Relaxed point defects in SSe8 (C2)

Each is one defect in a periodic cell, named by the atoms that it adds and removes. Nearby atoms may have rearranged, and its site needn't be the most stable one. Unless it was free, the lattice is the bulk crystal's, which may come from another functional.

One interstitial Se atom (S8Se65, charge +2), loosely relaxed in r2SCAN+rVV10:
73
Lattice="-7.3947 -8.6917 -0.0072 -7.3947 8.6917 -0.0072 0.066 0 -14.894" pbc="T T T"
Se -7.413 -7.99 -14.893
S -3.617 -1.277 -14.873
S -3.691 3.045 -14.85
S -7.351 5.155 -14.898
S -7.537 -3.366 -14.836
S -10.933 -1.45 -14.838
S -7.311 0.887 -14.819
S -10.632 2.781 -14.849
Se -6.643 -4.772 -13.329
Se -2.838 -2.691 -13.32
Se -6.416 -0.495 -13.284
Se -2.858 1.72 -13.26
Se -6.494 3.832 -13.297
Se -10.212 -2.794 -13.229
Se -13.53 -0.83 -13.113
Se -10.065 1.518 -13.129
Se -8.233 -4.792 -11.56
Se -4.535 -2.653 -11.64
Se -12.002 -2.623 -11.584
Se -8.098 -0.577 -11.601
Se -0.569 -0.586 -11.628
Se -11.91 1.727 -11.622
Se -4.553 1.691 -11.583
Se -8.211 3.857 -11.626
Se -7.33 -7.703 -9.967
Se -3.682 -1.195 -9.953
Se -11.074 -1.117 -9.951
Se -7.388 1.016 -9.972
Se -11.112 3.246 -9.995
Se -7.357 -3.326 -9.891
Se -3.691 3.17 -9.925
Se -7.382 5.31 -9.939
Se -10.273 1.721 -8.35
Se -2.866 -2.686 -8.26
Se -10.276 -2.631 -8.278
Se -13.9 -0.482 -8.276
Se -2.84 1.678 -8.26
Se -6.491 3.811 -8.303
Se -6.571 -4.836 -8.222
Se -6.573 -0.397 -8.221
Se -11.933 1.677 -6.65
Se -8.235 3.822 -6.669
Se -8.327 -4.787 -6.615
Se -12.015 -2.674 -6.625
Se -4.582 -2.652 -6.6
Se -0.85 -0.456 -6.629
Se -8.335 -0.418 -6.638
Se -4.498 1.74 -6.547
Se -7.562 -3.184 -5.004
Se -11.194 -1.17 -4.98
Se -7.498 1.144 -4.956
Se -10.899 3.053 -5.008
Se -7.469 5.327 -4.994
Se -7.407 -7.749 -4.922
Se -3.729 -1.18 -4.926
Se -3.633 3.202 -4.881
Se -9.658 1.578 -3.69
Se -6.8 -4.573 -3.266
Se -10.297 -2.613 -3.276
Se -14.01 -0.676 -3.327
Se -6.491 3.915 -3.308
Se -2.982 -2.708 -3.24
Se -6.593 -0.447 -3.218
Se -2.85 1.676 -3.203
Se -0.946 -0.818 -1.75
Se -8.523 -4.604 -1.562
Se -8.171 3.812 -1.606
Se -11.96 -2.688 -1.545
Se -4.657 -2.547 -1.531
Se -8.21 -0.451 -1.5
Se -4.573 1.713 -1.546
Se -11.561 1.327 -1.393
S -6.234 -6.678 -1.243

One interstitial Se atom (S8Se65, charge -2), relaxed in r2SCAN+rVV10:
73
Lattice="-7.3947 -8.6917 -0.0072 -7.3947 8.6917 -0.0072 0.066 0 -14.894" pbc="T T T"
S -7.173 -3.391 -14.895
S -7.34 0.811 -14.896
S -11.055 -1.516 -14.841
Se -14.196 0.062 -13.456
Se -6.391 -4.856 -13.357
Se -10.024 -2.883 -13.364
Se -2.788 -2.526 -13.407
Se -10.015 2.24 -13.414
Se -6.487 -0.488 -13.295
Se -3.003 1.68 -13.304
Se -6.537 3.891 -13.343
Se -12.019 -0.135 -11.853
Se -8.087 -4.86 -11.67
Se -4.437 -2.616 -11.681
Se -11.653 -3.064 -11.629
Se -8.222 -0.592 -11.631
Se -0.999 -0.272 -11.642
Se -4.654 1.834 -11.576
Se -11.556 2.133 -11.628
Se -8.193 4.065 -11.622
Se -3.774 -0.949 -10.096
Se -7.518 -7.544 -9.951
Se -7.247 -3.439 -9.956
Se -7.149 5.499 -10.033
Se -10.9 -1.52 -9.911
Se -7.513 0.857 -9.904
Se -3.633 3.189 -9.866
Se -10.181 3.41 -8.896
Se -2.65 -2.251 -8.436
Se -6.191 -4.921 -8.345
Se -6.508 -0.613 -8.277
Se -13.965 -0.369 -8.335
Se -6.555 3.984 -8.32
Se -2.916 1.585 -8.22
Se -10.317 1.218 -8.117
Se -10.14 -3.094 -8.048
Se -8.466 4.147 -6.88
Se -4.319 -2.593 -6.75
Se -7.846 -5.08 -6.659
Se -11.985 -2.74 -6.588
Se -8.191 -0.872 -6.631
Se -0.802 -0.431 -6.572
Se -4.619 1.713 -6.561
Se -12.076 1.449 -6.537
Se -7.155 -3.511 -5.003
Se -11.102 -1.242 -4.957
Se -3.659 -1.163 -4.979
Se -7.628 0.823 -5.02
Se -11.123 2.908 -4.914
Se -3.677 3.205 -4.95
Se -7.392 5.383 -4.922
Se -7.365 -7.705 -4.825
Se -10.155 -2.683 -3.302
Se -2.861 -2.747 -3.345
Se -6.63 -0.505 -3.312
Se -2.894 1.709 -3.256
Se -6.618 3.816 -3.326
Se -6.415 -4.921 -3.201
Se -14.005 -0.495 -3.142
Se -10.35 1.505 -3.147
Se -4.58 -2.602 -1.674
Se -1.107 -0.657 -1.689
Se -8.15 -4.632 -1.578
Se -11.859 -2.76 -1.614
Se -4.644 1.701 -1.623
Se -8.246 3.908 -1.59
Se -8.253 -0.56 -1.546
Se -12.023 1.661 -1.455
S -8.136 -7.745 -0.232
S -11.172 3.245 -0.15
S -3.785 -1.231 -0.102
S -3.851 3.038 -0.039
S -7.36 5.259 -0.046

One interstitial Se atom (S8Se65, charge -4), loosely relaxed in r2SCAN+rVV10:
73
Lattice="-7.3947 -8.6917 -0.0072 -7.3947 8.6917 -0.0072 0.066 0 -14.894" pbc="T T T"
S -7.46 4.953 -14.854
S -7.303 -8.022 -14.818
S -3.415 -1.101 -14.832
S -7.137 -3.514 -14.639
Se -9.27 -0.602 -14.468
Se -9.999 2.603 -14.05
Se -10.434 -2.501 -13.805
Se -6.063 -0.351 -13.372
Se -2.746 1.864 -13.25
Se -2.753 -2.549 -13.245
Se -6.599 3.83 -13.159
Se -6.529 -5.016 -13.081
Se -6.698 7.937 -13.131
Se -8.082 -0.176 -12.036
Se -11.582 1.483 -11.922
Se -4.502 -2.613 -11.595
Se -8.269 -4.678 -11.483
Se -0.916 -0.252 -11.462
Se -4.452 1.768 -11.533
Se -8.488 3.886 -11.52
Se -4.866 5.643 -11.355
Se -11.126 2.919 -10.167
Se -11.033 -1.49 -10.088
Se -7.214 0.946 -9.97
Se -7.218 -7.522 -9.925
Se -7.362 -3.115 -9.91
Se -3.721 -1.186 -9.872
Se -3.713 3.303 -9.871
Se -7.795 5.41 -9.908
Se -13.735 -0.439 -8.397
Se -10.133 1.587 -8.419
Se -2.657 1.732 -8.255
Se -6.71 4.051 -8.3
Se -6.384 -4.527 -8.248
Se -10.257 -2.731 -8.216
Se -2.864 -2.74 -8.227
Se -6.468 -0.465 -8.203
Se -11.86 1.616 -6.719
Se -8.439 3.812 -6.661
Se -12.015 -2.66 -6.579
Se -0.593 -0.501 -6.633
Se -8.233 -0.446 -6.61
Se -8.045 -4.693 -6.507
Se -4.265 1.766 -6.524
Se -4.424 -2.544 -6.379
Se -7.413 1.221 -5.017
Se -11.117 3.071 -4.965
Se -7.157 -7.792 -4.912
Se -11.143 -1.198 -4.912
Se -3.293 3.257 -4.927
Se -7.576 5.083 -4.853
Se -7.331 -3.169 -4.781
Se -3.157 -1.317 -4.796
Se -6.072 -0.126 -3.608
Se -6.484 3.503 -3.516
Se -13.921 -0.755 -3.276
Se -10.428 -2.646 -3.163
Se -10.39 1.601 -3.23
Se -2.457 1.829 -3.246
Se -6.505 -4.699 -3.143
Se -2.657 -2.906 -3.071
Se -5.008 5.473 -1.908
Se -12.223 1.451 -1.685
Se -4.312 1.703 -1.686
Se -7.67 -0.52 -1.65
Se -4.433 -2.315 -1.525
Se -0.807 -0.612 -1.538
Se -8.159 -4.665 -1.376
Se -8.657 3.485 -1.137
S -11.848 3.132 -0.296
S -6.785 0.928 -0.169
S -12.217 -1.874 -0.108
S -3.706 3.086 -0.01

One interstitial Se atom (S8Se65, charge -1, atomic moments summing to 0.7 μB), relaxed in r2SCAN+rVV10:
73
Lattice="-7.3947 -8.6917 -0.0072 -7.3947 8.6917 -0.0072 0.066 0 -14.894" pbc="T T T"
S -7.281 0.876 -14.896
S -10.987 -1.425 -14.756
Se -10.046 2.257 -13.521
Se -6.539 -4.836 -13.375
Se -2.83 -2.577 -13.437
Se -14.074 0.034 -13.425
Se -10.029 -2.84 -13.286
Se -6.463 -0.467 -13.313
Se -2.9 1.676 -13.319
Se -6.446 3.917 -13.327
Se -4.463 -2.644 -11.701
Se -0.963 -0.35 -11.685
Se -11.589 2.29 -11.698
Se -8.188 -4.83 -11.637
Se -8.175 -0.5 -11.64
Se -11.96 0.027 -11.593
Se -4.582 1.775 -11.605
Se -8.123 4.015 -11.621
Se -11.671 -2.978 -11.535
Se -3.746 -0.994 -10.112
Se -7.62 -7.576 -9.992
Se -7.181 5.431 -9.956
Se -7.28 -3.438 -9.929
Se -7.42 0.962 -9.931
Se -3.639 3.131 -9.873
Se -10.756 -1.63 -9.749
Se -10.396 3.364 -9.221
Se -6.249 -4.962 -8.353
Se -2.733 -2.338 -8.427
Se -13.947 -0.359 -8.423
Se -6.452 -0.527 -8.305
Se -6.488 3.905 -8.265
Se -10.25 1.325 -8.153
Se -2.91 1.534 -8.212
Se -10.15 -3.177 -7.957
Se -4.415 -2.608 -6.755
Se -7.898 -5.155 -6.662
Se -8.139 -0.766 -6.65
Se -8.298 3.997 -6.7
Se -0.769 -0.507 -6.648
Se -12.052 1.47 -6.594
Se -11.998 -2.737 -6.52
Se -4.605 1.703 -6.535
Se -7.25 -3.542 -5.021
Se -3.701 -1.158 -5.01
Se -7.595 0.894 -5.03
Se -11.191 2.974 -4.965
Se -7.493 5.386 -4.957
Se -7.361 -7.822 -4.866
Se -11.098 -1.208 -4.937
Se -3.631 3.163 -4.919
Se -2.991 -2.738 -3.347
Se -10.152 -2.628 -3.257
Se -6.626 -0.464 -3.311
Se -6.612 3.866 -3.29
Se -6.521 -4.925 -3.209
Se -13.992 -0.655 -3.202
Se -10.364 1.583 -3.215
Se -2.863 1.641 -3.247
Se -4.672 -2.547 -1.671
Se -1.06 -0.728 -1.691
Se -8.269 -4.692 -1.59
Se -4.606 1.717 -1.611
Se -8.223 3.954 -1.552
Se -11.819 -2.662 -1.531
Se -8.246 -0.464 -1.548
Se -12.046 1.627 -1.528
S -7.962 -7.827 -0.244
S -11.264 3.246 -0.228
S -3.788 -1.228 -0.1
S -7.379 -3.403 -0.028
S -3.766 3.038 -0.032
S -7.312 5.291 -0.011

One interstitial Se atom (S8Se65, charge -3, atomic moments summing to 0.7 μB), loosely relaxed in r2SCAN+rVV10:
73
Lattice="-7.3947 -8.6917 -0.0072 -7.3947 8.6917 -0.0072 0.066 0 -14.894" pbc="T T T"
S -7.296 -7.913 -14.851
S -3.671 -1.189 -14.833
S -6.858 0.857 -14.834
S -7.121 -3.652 -14.726
Se -9.604 2.517 -14.069
Se -10.218 -2.63 -13.952
Se -9.906 -0.008 -13.891
Se -2.762 -2.612 -13.351
Se -2.759 1.719 -13.331
Se -6.39 3.953 -13.277
Se -13.874 -0.619 -13.25
Se -6.381 -0.481 -13.164
Se -6.229 -5.196 -13.092
Se -8.2 0.058 -11.663
Se -8.069 -4.88 -11.586
Se -4.408 -2.744 -11.621
Se -11.996 -2.589 -11.577
Se -0.825 -0.43 -11.575
Se -11.901 1.71 -11.62
Se -4.457 1.714 -11.616
Se -8.188 3.982 -11.607
Se -7.312 -3.333 -9.973
Se -3.677 -1.201 -9.953
Se -11.146 -1.137 -9.99
Se -10.967 3.115 -10.018
Se -3.652 3.24 -9.971
Se -7.452 5.503 -9.955
Se -7.418 -7.683 -9.901
Se -7.023 0.976 -9.747
Se -6.385 -4.763 -8.279
Se -2.739 -2.651 -8.273
Se -10.279 -2.644 -8.294
Se -13.904 -0.472 -8.262
Se -10.135 1.647 -8.312
Se -2.799 1.722 -8.301
Se -6.547 4.054 -8.303
Se -6.435 -0.68 -8.161
Se -8.296 3.87 -6.697
Se -8.066 -4.782 -6.573
Se -11.952 -2.649 -6.61
Se -8.243 -0.628 -6.612
Se -11.848 1.636 -6.646
Se -4.495 1.696 -6.614
Se -4.417 -2.7 -6.547
Se -0.797 -0.445 -6.535
Se -7.505 0.941 -4.951
Se -11.045 3.102 -4.953
Se -3.599 3.197 -4.994
Se -7.249 -7.731 -4.863
Se -7.279 -3.273 -4.88
Se -11.067 -1.244 -4.904
Se -3.585 -1.214 -4.883
Se -7.522 5.25 -4.928
Se -6.716 3.593 -3.429
Se -10.229 -2.802 -3.314
Se -2.716 1.741 -3.321
Se -6.438 -4.791 -3.218
Se -13.973 -0.642 -3.221
Se -6.638 -0.429 -3.22
Se -10.273 1.621 -3.231
Se -2.931 -2.685 -3.132
Se -4.781 5.487 -1.971
Se -4.452 1.591 -1.682
Se -12.03 1.595 -1.62
Se -8.086 -4.784 -1.454
Se -4.676 -2.433 -1.509
Se -0.875 -0.495 -1.516
Se -8.19 3.467 -1.477
Se -8.328 -0.303 -1.229
S -11.737 -1.701 -0.425
S -11.489 3.198 -0.223
S -3.7 2.97 -0.067
S -7.331 5.039 -0.093

One interstitial S atom (S9Se64, charge +2), loosely relaxed in r2SCAN+rVV10:
73
Lattice="-7.3947 -8.6917 -0.0072 -7.3947 8.6917 -0.0072 0.066 0 -14.894" pbc="T T T"
S -10.943 -1.421 -14.856
S -3.593 -1.288 -14.862
S -7.536 -3.327 -14.826
S -7.311 0.9 -14.817
S -3.684 3.05 -14.841
Se -6.67 -4.743 -13.306
Se -2.838 -2.722 -13.315
Se -6.41 -0.48 -13.283
Se -2.815 1.73 -13.269
Se -6.488 3.822 -13.299
Se -10.213 -2.761 -13.249
Se -10.102 1.511 -13.168
Se -13.533 -0.879 -13.089
Se -4.536 -2.658 -11.641
Se -12.014 -2.591 -11.602
Se -8.088 -0.558 -11.599
Se -0.575 -0.622 -11.628
Se -11.929 1.73 -11.639
Se -4.514 1.68 -11.597
Se -8.207 3.834 -11.633
Se -8.244 -4.738 -11.537
Se -7.354 -7.713 -9.987
Se -3.667 -1.206 -9.958
Se -11.078 -1.094 -9.952
Se -7.37 1.028 -9.966
Se -11.119 3.243 -10.016
Se -7.344 -3.286 -9.872
Se -3.704 3.176 -9.931
Se -7.381 5.281 -9.941
Se -10.281 1.723 -8.365
Se -2.861 -2.695 -8.262
Se -10.284 -2.616 -8.288
Se -13.919 -0.475 -8.288
Se -2.853 1.697 -8.253
Se -6.485 3.795 -8.297
Se -6.569 -4.82 -8.222
Se -6.548 -0.377 -8.212
Se -11.942 1.685 -6.665
Se -8.228 3.814 -6.665
Se -8.31 -4.773 -6.6
Se -12.015 -2.664 -6.631
Se -4.568 -2.649 -6.595
Se -0.864 -0.457 -6.638
Se -8.312 -0.423 -6.631
Se -4.497 1.753 -6.528
Se -7.512 -3.214 -4.967
Se -11.183 -1.158 -4.993
Se -10.899 3.055 -5.022
Se -7.454 5.31 -4.991
Se -7.441 -7.728 -4.937
Se -3.718 -1.167 -4.932
Se -7.505 1.144 -4.942
Se -3.618 3.208 -4.863
Se -9.678 1.584 -3.688
Se -2.948 -2.69 -3.252
Se -10.285 -2.59 -3.287
Se -14.018 -0.642 -3.345
Se -6.483 3.903 -3.304
Se -6.801 -4.631 -3.227
Se -6.584 -0.434 -3.212
Se -2.846 1.681 -3.186
Se -0.936 -0.831 -1.754
Se -11.95 -2.674 -1.561
Se -8.168 3.811 -1.608
Se -8.531 -4.569 -1.541
Se -4.625 -2.538 -1.536
Se -8.206 -0.435 -1.501
Se -4.567 1.717 -1.532
Se -11.653 1.303 -1.444
S -6.358 -6.759 -1.056
S -7.43 -8.127 -0.074
S -10.741 2.736 -0.023
S -7.408 5.148 -0.006

One interstitial S atom (S9Se64, charge -2), loosely relaxed in r2SCAN+rVV10:
73
Lattice="-7.3947 -8.6917 -0.0072 -7.3947 8.6917 -0.0072 0.066 0 -14.894" pbc="T T T"
S -7.334 -7.753 -14.885
S -11.06 -1.432 -14.865
S -3.43 -1.372 -14.871
S -11.313 3.142 -14.866
S -7.382 4.971 -14.858
S -9.518 -0.168 -14.762
Se -10.519 -2.993 -13.358
Se -6.21 -0.544 -13.414
Se -6.589 -4.702 -13.312
Se -2.724 -2.789 -13.265
Se -13.844 -0.412 -13.33
Se -2.737 1.701 -13.338
Se -10.637 1.814 -13.172
Se -6.589 3.684 -13.227
Se -8.046 -0.332 -11.856
Se -0.793 -0.533 -11.662
Se -8.268 -4.764 -11.619
Se -12.09 -2.703 -11.643
Se -4.403 -2.621 -11.559
Se -4.425 1.602 -11.628
Se -8.278 3.793 -11.525
Se -12.192 2.153 -11.405
Se -11.107 -1.135 -10.14
Se -7.531 -7.689 -9.979
Se -7.418 -3.209 -10.021
Se -7.232 0.943 -10.042
Se -3.466 -1.198 -9.892
Se -3.685 3.087 -9.912
Se -7.388 5.263 -9.86
Se -11.063 3.482 -9.795
Se -10.267 -2.59 -8.455
Se -6.379 -0.55 -8.37
Se -13.841 -0.384 -8.363
Se -6.641 -4.644 -8.261
Se -10.233 1.824 -8.29
Se -2.594 -2.672 -8.166
Se -2.793 1.642 -8.212
Se -6.623 3.817 -8.095
Se -11.937 -2.593 -6.773
Se -8.178 -0.586 -6.799
Se -8.352 -4.6 -6.606
Se -11.935 1.827 -6.625
Se -4.308 -2.569 -6.499
Se -0.607 -0.436 -6.544
Se -4.495 1.641 -6.523
Se -8.228 3.992 -6.376
Se -11.119 -1.026 -5.145
Se -7.489 0.9 -5.088
Se -7.272 -7.456 -5.025
Se -7.417 -3.114 -4.948
Se -3.239 -1.225 -4.854
Se -3.688 3.14 -4.882
Se -11.103 3.19 -4.856
Se -6.825 5.06 -4.422
Se -6.217 -0.475 -3.621
Se -10.547 -2.487 -3.391
Se -6.63 -4.652 -3.278
Se -13.775 -0.351 -3.334
Se -2.54 1.723 -3.332
Se -2.583 -2.763 -3.189
Se -10.411 1.654 -3.151
Se -6.88 3.143 -3.04
Se -5.216 5.906 -2.32
Se -7.98 -0.554 -1.71
Se -4.241 1.372 -1.706
Se -8.314 -4.65 -1.586
Se -4.402 -2.582 -1.599
Se -0.681 -0.398 -1.628
Se -12.18 1.743 -1.533
Se -8.512 3.618 -1.407
S -6.862 0.724 -0.237
S -3.79 2.857 -0.104
S -7.451 -3.333 -0.014

One interstitial S atom (S9Se64, charge -4), loosely relaxed in r2SCAN+rVV10:
73
Lattice="-7.3947 -8.6917 -0.0072 -7.3947 8.6917 -0.0072 0.066 0 -14.894" pbc="T T T"
S -6.804 0.915 -14.881
S -7.27 -8.032 -14.834
S -3.456 -1.128 -14.798
S -7.035 -3.52 -14.655
Se -9.84 2.527 -14.288
S -9.273 -0.681 -14.166
Se -10.223 -2.605 -14.004
Se -2.759 -2.622 -13.261
Se -2.744 1.868 -13.276
Se -14.071 -0.761 -13.151
Se -6.084 -0.375 -13.23
Se -6.584 3.906 -13.197
Se -6.421 -5.042 -13.11
Se -11.602 1.404 -11.882
Se -8.011 -0.186 -11.76
Se -4.485 -2.669 -11.581
Se -8.509 3.814 -11.594
Se -8.191 -4.697 -11.529
Se -0.922 -0.23 -11.505
Se -4.405 1.832 -11.524
Se -4.853 5.757 -11.313
Se -11.084 2.878 -10.193
Se -11.008 -1.4 -10.057
Se -7.893 5.421 -10.013
Se -7.287 -7.504 -9.925
Se -7.326 -3.156 -9.917
Se -3.703 -1.219 -9.879
Se -7.138 1.019 -9.856
Se -3.642 3.391 -9.895
Se -13.804 -0.431 -8.406
Se -10.144 1.567 -8.401
Se -6.701 4.167 -8.405
Se -6.364 -4.58 -8.253
Se -2.682 1.786 -8.252
Se -2.846 -2.773 -8.235
Se -10.234 -2.691 -8.209
Se -6.42 -0.489 -8.148
Se -0.667 -0.496 -6.654
Se -11.879 1.619 -6.729
Se -8.394 3.782 -6.744
Se -12 -2.632 -6.586
Se -8.201 -0.489 -6.577
Se -8.024 -4.698 -6.508
Se -4.323 1.835 -6.54
Se -4.446 -2.558 -6.412
Se -7.439 1.156 -4.951
Se -11.107 3.075 -4.993
Se -7.215 -7.809 -4.916
Se -11.153 -1.159 -4.923
Se -3.332 3.277 -4.91
Se -7.599 5.123 -4.948
Se -7.31 -3.166 -4.792
Se -3.287 -1.226 -4.834
Se -6.551 3.58 -3.537
Se -6.3 -0.216 -3.389
Se -13.965 -0.773 -3.283
Se -10.377 1.583 -3.271
Se -6.487 -4.716 -3.155
Se -10.405 -2.605 -3.187
Se -2.562 1.804 -3.237
Se -2.726 -2.79 -3.122
Se -4.979 5.531 -1.924
Se -12.211 1.441 -1.739
Se -4.408 1.672 -1.667
Se -4.477 -2.304 -1.519
Se -0.832 -0.608 -1.536
Se -8.106 -4.658 -1.376
Se -7.957 -0.501 -1.363
Se -8.488 3.406 -1.274
S -11.757 3.122 -0.369
S -12.112 -1.88 -0.114
S -3.744 3.068 -0.026
S -7.508 4.965 -0.026

One interstitial S atom (S9Se64, charge +1, atomic moments summing to 0.7 μB), loosely relaxed in r2SCAN+rVV10:
73
Lattice="-7.3947 -8.6917 -0.0072 -7.3947 8.6917 -0.0072 0.066 0 -14.894" pbc="T T T"
S -7.498 -3.206 -14.854
S -3.508 -1.399 -14.851
S -7.3 0.912 -14.895
S -7.363 5.073 -14.894
S -7.633 -8.306 -14.833
S -3.74 3.073 -14.848
Se -6.695 -4.616 -13.292
Se -2.767 -2.807 -13.263
Se -10.268 -2.635 -13.309
Se -6.404 -0.428 -13.321
Se -10.108 1.61 -13.311
Se -2.848 1.778 -13.267
Se -6.508 3.774 -13.277
Se -13.791 -0.89 -13.183
Se -11.902 1.705 -11.723
Se -8.303 -4.63 -11.555
Se -4.494 -2.657 -11.62
Se -11.975 -2.624 -11.61
Se -0.729 -0.652 -11.581
Se -8.096 -0.494 -11.642
Se -4.515 1.712 -11.561
Se -8.21 3.784 -11.586
Se -7.363 -7.727 -10.012
Se -11.077 -1.111 -9.976
Se -7.317 1.003 -9.961
Se -11.108 3.163 -10.031
Se -7.366 -3.208 -9.882
Se -3.611 -1.216 -9.943
Se -3.685 3.193 -9.892
Se -7.34 5.224 -9.897
Se -10.247 1.68 -8.353
Se -6.57 -4.764 -8.252
Se -2.809 -2.724 -8.264
Se -10.265 -2.586 -8.284
Se -13.9 -0.456 -8.306
Se -6.42 -0.45 -8.276
Se -2.772 1.698 -8.264
Se -6.501 3.733 -8.235
Se -11.94 1.711 -6.672
Se -8.278 -4.756 -6.594
Se -11.989 -2.604 -6.637
Se -4.518 -2.65 -6.597
Se -0.834 -0.472 -6.642
Se -8.125 -0.423 -6.613
Se -8.252 3.748 -6.604
Se -4.427 1.659 -6.545
Se -7.452 -7.7 -4.953
Se -11.163 -1.056 -5.016
Se -11.048 3.115 -4.987
Se -7.435 5.265 -4.967
Se -7.43 -3.257 -4.932
Se -3.634 -1.237 -4.907
Se -7.23 1.028 -4.947
Se -3.621 3.164 -4.872
Se -9.937 1.64 -3.497
Se -2.871 -2.812 -3.256
Se -10.29 -2.507 -3.32
Se -14.017 -0.57 -3.323
Se -6.487 3.853 -3.287
Se -6.808 -4.726 -3.172
Se -6.46 -0.478 -3.241
Se -2.826 1.686 -3.174
Se -0.977 -0.965 -1.814
Se -11.655 1.552 -1.67
Se -11.966 -2.593 -1.609
Se -8.192 -0.392 -1.594
Se -8.197 3.74 -1.614
Se -8.536 -4.438 -1.53
Se -4.524 -2.663 -1.513
Se -4.563 1.69 -1.528
S -6.6 -6.874 -0.65
S -10.882 2.907 -0.092
S -11.103 -1.282 -0.018

One interstitial S atom (S9Se64, charge -1, atomic moments summing to 0.7 μB), loosely relaxed in r2SCAN+rVV10:
73
Lattice="-7.3947 -8.6917 -0.0072 -7.3947 8.6917 -0.0072 0.066 0 -14.894" pbc="T T T"
S -11.431 3.291 -14.901
S -7.295 5.083 -14.861
S -7.338 -3.429 -14.829
S -11.307 -1.656 -14.771
Se -6.276 -0.477 -13.423
Se -2.683 -2.631 -13.337
Se -13.909 -0.379 -13.335
Se -2.78 1.711 -13.288
Se -10.38 2.082 -13.342
Se -6.618 -4.853 -13.25
Se -10.368 -3.033 -13.204
Se -6.568 3.76 -13.227
Se -8.104 -0.429 -11.864
Se -4.391 -2.626 -11.661
Se -0.754 -0.412 -11.581
Se -4.487 1.639 -11.604
Se -11.947 1.857 -11.578
Se -8.275 -4.83 -11.536
Se -11.984 -2.742 -11.535
Se -8.27 3.944 -11.537
Se -7.373 0.989 -10.104
Se -7.335 -3.285 -9.971
Se -10.984 -1.185 -10.035
Se -3.535 -1.208 -9.955
Se -7.309 -7.619 -9.925
Se -3.713 3.085 -9.872
Se -11.106 3.334 -9.886
Se -7.358 5.355 -9.845
Se -10.186 -2.667 -8.355
Se -6.449 -0.451 -8.423
Se -13.732 -0.419 -8.325
Se -10.221 1.823 -8.268
Se -6.534 -4.714 -8.23
Se -2.687 -2.686 -8.239
Se -2.767 1.632 -8.222
Se -6.655 3.829 -8.115
Se -8.187 -0.536 -6.795
Se -11.871 -2.611 -6.688
Se -8.258 -4.693 -6.57
Se -4.382 -2.552 -6.563
Se -0.57 -0.491 -6.573
Se -11.943 1.767 -6.609
Se -4.47 1.626 -6.546
Se -8.255 4.026 -6.389
Se -11.051 -1.069 -5.058
Se -7.497 0.97 -5.104
Se -7.242 -7.59 -4.964
Se -3.315 -1.157 -4.956
Se -7.387 -3.181 -4.94
Se -3.667 3.12 -4.894
Se -11.157 3.192 -4.849
Se -6.9 5.018 -4.477
Se -6.176 -0.39 -3.623
Se -10.375 -2.569 -3.355
Se -2.64 -2.679 -3.264
Se -13.769 -0.413 -3.285
Se -2.583 1.713 -3.295
Se -6.592 -4.678 -3.243
Se -10.517 1.709 -3.11
Se -7.001 3.187 -3.006
Se -4.982 5.7 -2.246
Se -7.81 -0.617 -1.82
Se -4.302 1.508 -1.661
Se -8.295 -4.673 -1.555
Se -4.407 -2.468 -1.648
Se -0.731 -0.496 -1.628
Se -12.312 1.856 -1.513
Se -8.566 3.805 -1.358
S -9.992 -0.344 -0.277
S -7.059 0.777 -0.225
S -3.764 2.939 -0.052
S -7.519 -7.79 -0.024
S -3.522 -1.227 -0.034

One interstitial S atom (S9Se64, charge -3, atomic moments summing to 0.7 μB), loosely relaxed in r2SCAN+rVV10:
73
Lattice="-7.3947 -8.6917 -0.0072 -7.3947 8.6917 -0.0072 0.066 0 -14.894" pbc="T T T"
S -3.531 -1.155 -14.82
S -6.884 0.887 -14.759
S -7.151 -3.573 -14.721
Se -9.786 2.53 -14.224
Se -10.332 -2.677 -14.022
S -9.469 -0.739 -13.781
Se -2.747 -2.624 -13.296
Se -13.993 -0.608 -13.26
Se -2.752 1.817 -13.322
Se -6.13 -0.461 -13.181
Se -6.444 3.931 -13.246
Se -6.367 -5.069 -13.146
Se -11.692 1.62 -11.793
Se -8.127 -4.743 -11.565
Se -4.432 -2.71 -11.601
Se -0.882 -0.319 -11.57
Se -7.959 -0.233 -11.602
Se -4.427 1.786 -11.588
Se -8.247 3.844 -11.601
Se -12.074 -2.615 -11.502
Se -11.036 -1.14 -10.063
Se -11.001 3.035 -10.099
Se -7.55 5.422 -9.992
Se -7.341 -7.573 -9.946
Se -7.277 -3.237 -9.934
Se -3.686 -1.218 -9.9
Se -3.633 3.319 -9.937
Se -7.019 1.009 -9.766
Se -10.134 1.619 -8.358
Se -6.368 -4.701 -8.261
Se -2.777 -2.73 -8.258
Se -10.202 -2.604 -8.298
Se -13.887 -0.425 -8.339
Se -2.754 1.764 -8.301
Se -6.561 4.062 -8.332
Se -6.408 -0.567 -8.09
Se -11.915 -2.613 -6.657
Se -11.843 1.622 -6.67
Se -8.313 3.812 -6.718
Se -8.06 -4.723 -6.559
Se -8.221 -0.505 -6.553
Se -0.774 -0.449 -6.609
Se -4.402 1.769 -6.574
Se -4.42 -2.708 -6.497
Se -3.438 3.24 -4.957
Se -7.288 -7.722 -4.917
Se -11.082 -1.184 -4.944
Se -7.474 1.106 -4.88
Se -11.037 3.05 -4.94
Se -7.572 5.182 -4.932
Se -7.303 -3.22 -4.844
Se -3.501 -1.263 -4.845
Se -6.61 3.619 -3.48
Se -10.347 -2.702 -3.274
Se -14.008 -0.677 -3.304
Se -2.687 1.746 -3.283
Se -6.455 -4.75 -3.202
Se -6.548 -0.332 -3.215
Se -10.349 1.557 -3.204
Se -2.836 -2.773 -3.119
Se -4.962 5.524 -2.006
Se -12.193 1.5 -1.693
Se -4.485 1.665 -1.668
Se -0.886 -0.559 -1.575
Se -8.123 -4.717 -1.465
Se -4.563 -2.374 -1.493
Se -8.081 -0.445 -1.268
Se -8.447 3.412 -1.223
S -12.019 -1.759 -0.343
S -11.686 3.16 -0.332
S -3.733 3.036 -0.071
S -7.425 -7.93 -0.007
S -7.457 5.005 -0.029
